Relaxed surfaces of La6PdI8 (R-3)

Miller indices refer to the conventional cell with roughly a = 7.8 Å, c = 34.7 Å. A slab's termination, or an adsorbate's site, needn't be the most stable one. Unless it was free, the lattice is the bulk crystal's, which may come from another functional.

A (0001) slab (8 I, 6 La and 1 Pd atoms), relaxed in r2SCAN+rVV10:
15
Lattice="7.7699 0 0 -3.885 6.729 0 0 0 23.2006" pbc="T T F"
I 5.06 0.001 7.809
I 1.356 2.346 7.809
I 5.239 4.382 7.809
La -1.185 2.058 9.828
La 2.695 4.674 9.828
La -1.51 6.726 9.828
Pd 0 0 11.6
I 3.885 2.243 11.596
I 0 4.486 11.605
La 5.395 0.003 13.373
La 1.19 2.055 13.373
La 5.07 4.671 13.373
I -1.354 2.347 15.392
I 2.529 4.383 15.392
I -1.175 6.727 15.392
